Relaxed structures: P63/mmc SrAgP(10-12) on P-3m1 CaMg2N2(10-11)

2 cells of SrAgP(10-12) on 4 of CaMg2N2(10-11), with [1-210] along [01-1-1]; the film is strained by −0.9% and −2.4% in the plane and +1.3% along its normal. The learned potential PET-MAD placed the film on the substrate, for up to three pairs of terminations. DFT then relaxed up to 6 Å on each side of the interface, with the rest of the substrate held and the rest of the film rigid, and the same atoms of each slab alone.

The interface (32 Ag, 28 Ca, 56 Mg, 56 N, 32 P and 32 Sr atoms), relaxed in r2SCAN+rVV10:
236
Lattice="-5.2847 6.768 0 -8.8079 -6.768 0 0 0 53.76" pbc="T T F"
Mg -8.811 -4.423 6.691
Mg -10.573 2.345 6.691
Mg -7.05 2.345 6.691
Mg -3.527 2.345 6.691
N -10.572 -3.468 7.227
N -7.049 -3.468 7.227
N -8.81 3.3 7.227
N -5.287 3.3 7.227
Ca -12.327 -1.421 7.33
Ca -8.804 -1.421 7.33
Ca -5.28 -1.421 7.33
Ca -7.042 5.347 7.33
N -8.811 -6.386 7.662
N -10.572 0.382 7.662
N -7.049 0.382 7.662
N -3.526 0.382 7.662
Mg -12.335 1.321 8.321
Mg -8.812 1.321 8.321
Mg -5.288 1.321 8.321
Mg -1.765 1.321 8.321
Mg -10.57 -2.973 9.276
Mg -7.046 -2.973 9.276
Mg -8.808 3.795 9.276
Mg -5.285 3.795 9.276
N -12.331 -2.022 9.942
N -8.807 -2.022 9.942
N -5.284 -2.022 9.942
N -7.046 4.746 9.942
Ca -10.57 -0.133 10.144
Ca -7.047 -0.133 10.144
Ca -3.524 -0.133 10.144
Ca -5.285 6.635 10.144
N -7.046 -4.982 10.356
N -8.808 1.786 10.356
N -5.285 1.786 10.356
N -1.762 1.786 10.356
Mg -8.808 -4.023 10.975
Mg -5.285 -4.022 10.975
Mg -7.047 2.745 10.975
Mg -3.524 2.745 10.975
Mg -12.331 -1.592 12.022
Mg -8.808 -1.592 12.022
Mg -5.285 -1.592 12.022
Mg -7.046 5.176 12.022
N -10.569 -0.635 12.678
N -7.046 -0.636 12.678
N -3.523 -0.636 12.678
N -5.285 6.133 12.678
Ca -12.331 1.266 12.857
Ca -8.808 1.266 12.857
Ca -5.285 1.266 12.857
Ca -1.762 1.266 12.857
N -8.808 -3.601 13.036
N -5.285 -3.6 13.036
N -7.046 3.167 13.036
N -3.523 3.167 13.036
Mg -10.569 -2.644 13.692
Mg -7.046 -2.644 13.692
Mg -3.523 -2.644 13.692
Mg -5.285 4.124 13.692
Mg -10.569 -0.217 14.745
Mg -7.046 -0.217 14.745
Mg -3.523 -0.217 14.745
Mg -5.285 6.551 14.745
N -12.331 0.74 15.401
N -8.808 0.74 15.401
N -5.285 0.74 15.401
N -1.762 0.74 15.401
Ca -8.808 -4.127 15.58
Ca -10.569 2.641 15.58
Ca -7.046 2.641 15.58
Ca -3.523 2.641 15.58
N -10.569 -2.225 15.759
N -7.046 -2.225 15.759
N -3.523 -2.225 15.759
N -5.285 4.543 15.759
Mg -12.331 -1.268 16.416
Mg -8.808 -1.268 16.416
Mg -5.285 -1.268 16.416
Mg -1.762 -1.268 16.416
Mg -12.331 1.159 17.469
Mg -8.808 1.159 17.469
Mg -5.285 1.159 17.469
Mg -1.762 1.159 17.469
N -8.808 -4.652 18.125
N -10.569 2.115 18.125
N -7.046 2.115 18.125
N -3.523 2.115 18.125
Ca -10.569 -2.751 18.304
Ca -7.046 -2.751 18.304
Ca -8.808 4.017 18.304
Ca -5.285 4.017 18.304
N -12.331 -0.85 18.483
N -8.808 -0.85 18.483
N -5.285 -0.85 18.483
N -1.762 -0.85 18.483
Mg -8.808 -6.661 19.139
Mg -10.569 0.107 19.139
Mg -7.046 0.107 19.139
Mg -3.523 0.107 19.139
Mg -8.803 -4.242 20.215
Mg -10.591 2.539 20.194
Mg -7.017 2.541 20.163
Mg -3.524 2.534 20.22
N -8.803 3.488 20.693
N -5.262 3.518 20.837
N -10.574 -3.266 20.908
N -7.061 -3.283 20.876
Ca -12.337 -1.337 21.028
Ca -5.323 -1.32 20.979
Ca -7.012 5.389 21.001
Ca -8.807 -1.406 21.062
N -8.792 -6.233 21.237
N -10.592 0.493 21.238
N -7.024 0.515 21.157
N -3.522 0.539 21.238
Mg -8.762 1.426 21.774
Mg -5.324 1.471 21.907
Mg -1.744 1.479 21.895
Mg -7.055 -5.281 21.956
Mg -8.868 3.896 22.678
Mg -6.958 -2.775 22.92
Mg -5.271 3.906 22.92
Mg -10.63 -2.792 22.999
N -5.232 -1.808 23.391
N -7.085 4.873 23.393
Ca -3.536 -0.174 23.643
N -12.364 -1.88 23.719
N -8.81 -1.939 23.658
N -8.878 1.967 23.711
Ca -10.459 0.132 23.772
N -5.352 2.019 23.944
N -1.752 1.909 23.958
Ca -5.422 6.577 23.959
N -6.909 -4.771 24.122
Ca -6.968 -0.065 24.055
Mg -7.231 2.931 24.342
Mg -8.741 -3.928 24.358
Mg -5.086 -3.634 24.622
Mg -3.555 2.75 24.676
Ag -12.667 -1.697 26.035
Ag -1.395 1.476 26.292
P -6.672 0.073 26.893
P -9.198 3.517 26.872
Sr -9.296 -1.889 27.024
Sr -12.041 1.443 27.001
Sr -3.727 -0.338 27.188
Sr -6.171 3.044 27.217
Ag -8.811 1.169 27.42
P -3.039 2.983 27.437
P -5.604 6.313 27.401
Ag -6.149 -2.271 27.453
P -7.536 -3.284 29.293
P -10.18 0.113 29.279
Ag -7.003 5.237 29.33
Ag -4.346 1.855 29.411
Sr -9.997 -5.181 29.767
Sr -12.645 -1.772 29.774
Sr -6.953 -0.13 29.879
Sr -9.582 3.242 29.871
Ag -9.493 -2.073 30.289
Ag -12.13 1.307 30.296
P -3.692 -0.355 30.355
P -6.338 3.051 30.371
P -10.794 -3.084 32.186
Ag -5.076 -1.399 32.198
P -13.437 0.3 32.186
Ag -7.719 1.985 32.198
Sr -7.614 -3.351 32.67
Sr -10.256 0.033 32.67
Sr -4.531 1.726 32.671
Sr -7.173 5.11 32.671
Ag -1.346 1.468 33.143
Ag -3.988 4.852 33.143
P -7.076 -0.232 33.155
P -9.719 3.152 33.155
Ag -8.422 -1.263 35.033
P -2.689 0.436 35.021
Ag -11.064 2.121 35.033
P -5.332 3.82 35.021
Sr -10.959 -3.214 35.505
Sr -5.234 -1.521 35.506
Sr -13.602 0.17 35.505
Sr -7.876 1.863 35.506
P -7.78 -3.48 35.989
P -10.422 -0.096 35.989
Ag -4.691 1.605 35.978
Ag -7.334 4.989 35.978
Ag -9.125 -4.51 37.868
Ag -11.767 -1.126 37.868
P -6.035 0.573 37.855
P -8.677 3.957 37.855
Sr -8.58 -1.385 38.341
Sr -2.855 0.306 38.34
Sr -11.222 1.999 38.341
Sr -5.497 3.69 38.34
P -11.125 -3.343 38.824
Ag -5.394 -1.643 38.812
P -13.767 0.041 38.824
Ag -8.037 1.741 38.812
P -6.738 -2.675 40.69
P -9.381 0.709 40.69
Ag -3.663 2.394 40.702
Ag -6.305 5.778 40.702
Sr -9.283 -4.633 41.175
Sr -11.925 -1.249 41.175
Sr -6.2 0.443 41.174
Sr -8.843 3.827 41.174
Ag -8.74 -1.506 41.647
Ag -11.382 1.878 41.647
P -3.02 0.177 41.659
P -5.663 3.561 41.659
P -10.124 -2.575 43.496
Ag -4.355 -0.852 43.497
P -12.767 0.809 43.496
Ag -6.998 2.532 43.497
Sr -6.904 -2.808 44.01
Sr -9.546 0.576 44.01
Sr -3.798 2.287 43.95
Sr -6.44 5.671 43.95
P -6.325 0.339 44.487
P -8.967 3.723 44.487
Ag -9.412 -4.738 44.558
Ag -12.055 -1.354 44.558
Ag -7.71 -0.721 46.419
P -2.012 0.95 46.424
Ag -10.353 2.663 46.419
P -4.654 4.334 46.424
Sr -4.61 -1.041 46.703
Sr -7.253 2.343 46.703
Sr -10.135 -2.597 46.958
Sr -12.777 0.787 46.958
P -7.15 -3.003 47.091
P -9.793 0.381 47.091
Ag -3.898 2.201 47.118
Ag -6.54 5.585 47.118

The strained slab of P63/mmc SrAgP(10-12) alone (32 Ag, 32 P and 32 Sr atoms), relaxed in r2SCAN+rVV10:
96
Lattice="-5.2847 6.768 0 -8.8079 -6.768 0 0 0 33.6" pbc="T T F"
Ag -1.229 1.558 6.51
Ag -3.871 4.942 6.51
P -6.713 0.063 6.634
P -9.356 3.447 6.634
Sr -3.762 -0.364 6.7
Sr -6.405 3.02 6.7
Sr -9.267 -1.914 7.039
Sr -11.91 1.47 7.039
Ag -6.163 -2.228 7.337
Ag -8.805 1.156 7.337
P -2.979 2.916 7.292
P -5.622 6.3 7.292
Ag -4.448 1.8 9.105
Ag -7.09 5.184 9.105
P -7.531 -3.278 9.232
P -10.173 0.106 9.232
Sr -6.938 -0.116 9.713
Sr -9.58 3.268 9.713
Sr -1.243 1.548 9.76
Sr -3.885 4.932 9.76
Ag -9.493 -2.084 10.214
P -3.702 -0.339 10.21
Ag -12.135 1.3 10.214
P -6.345 3.045 10.21
P -10.818 -3.1 12.065
Ag -5.1 -1.415 12.077
P -13.46 0.284 12.065
Ag -7.742 1.969 12.077
Sr -7.638 -3.366 12.549
Sr -10.28 0.018 12.549
Sr -4.555 1.711 12.55
Sr -7.197 5.095 12.55
P -7.1 -0.248 13.033
Ag -1.369 1.453 13.022
P -9.742 3.136 13.033
Ag -4.012 4.837 13.022
Ag -8.445 -1.278 14.912
P -2.713 0.421 14.899
Ag -11.088 2.106 14.912
P -5.356 3.805 14.899
Sr -10.983 -3.23 15.384
Sr -5.258 -1.537 15.384
Sr -13.625 0.154 15.384
Sr -7.9 1.847 15.384
P -7.803 -3.495 15.868
P -10.446 -0.111 15.868
Ag -4.715 1.589 15.856
Ag -7.357 4.973 15.856
Ag -9.149 -4.526 17.746
Ag -11.791 -1.142 17.746
P -6.059 0.557 17.734
P -8.701 3.941 17.734
Sr -8.603 -1.4 18.219
Sr -2.878 0.291 18.218
Sr -11.246 1.984 18.219
Sr -5.521 3.675 18.218
P -11.149 -3.359 18.703
Ag -5.418 -1.658 18.691
P -13.791 0.025 18.703
Ag -8.06 1.726 18.691
P -6.762 -2.69 20.569
P -9.404 0.694 20.569
Ag -3.686 2.379 20.581
Ag -6.329 5.763 20.581
Sr -9.307 -4.648 21.054
Sr -11.949 -1.264 21.054
Sr -6.224 0.427 21.053
Sr -8.866 3.811 21.053
Ag -8.764 -1.522 21.526
P -3.044 0.162 21.537
Ag -11.406 1.862 21.526
P -5.686 3.546 21.537
P -10.148 -2.59 23.375
Ag -4.379 -0.867 23.375
P -12.79 0.794 23.375
Ag -7.021 2.517 23.375
Sr -3.821 2.272 23.829
Sr -6.464 5.656 23.829
Sr -6.927 -2.824 23.888
Sr -9.57 0.56 23.888
Ag -9.436 -4.754 24.437
Ag -12.078 -1.37 24.437
P -6.348 0.324 24.366
P -8.991 3.708 24.366
Ag -7.734 -0.736 26.298
P -2.035 0.934 26.302
Ag -10.376 2.648 26.298
P -4.678 4.318 26.302
Sr -4.634 -1.057 26.582
Sr -7.276 2.327 26.582
Sr -10.159 -2.613 26.837
Sr -12.801 0.771 26.837
P -7.174 -3.019 26.969
P -9.816 0.365 26.969
Ag -3.921 2.186 26.997
Ag -6.564 5.57 26.997
